Relaxed crystal structures

ZrSiO4 (F-43m), relaxed in r2SCAN:
{"group": "F-43m", "cell": {"a": 8.242}, "sites": [["Zr", "4a", 0, 0, 0], ["Si", "4c", 0.25, 0.25, 0.25], ["O", "16e", 0.1365, 0.1365, 0.1365]]}

ZrGeO4 (F-43m), relaxed in r2SCAN:
{"group": "F-43m", "cell": {"a": 8.499}, "sites": [["Zr", "4a", 0, 0, 0], ["Ge", "4c", 0.25, 0.25, 0.25], ["O", "16e", 0.1321, 0.1321, 0.1321]]}

HfSiO4 (F-43m), relaxed in r2SCAN:
{"group": "F-43m", "cell": {"a": 8.197}, "sites": [["Hf", "4a", 0, 0, 0], ["Si", "4c", 0.25, 0.25, 0.25], ["O", "16e", 0.136, 0.136, 0.136]]}

TiGeO4 (F-43m), relaxed in r2SCAN:
{"group": "F-43m", "cell": {"a": 8.148}, "sites": [["Ti", "4a", 0, 0, 0], ["Ge", "4c", 0.25, 0.25, 0.25], ["O", "16e", 0.1273, 0.1273, 0.1273]]}
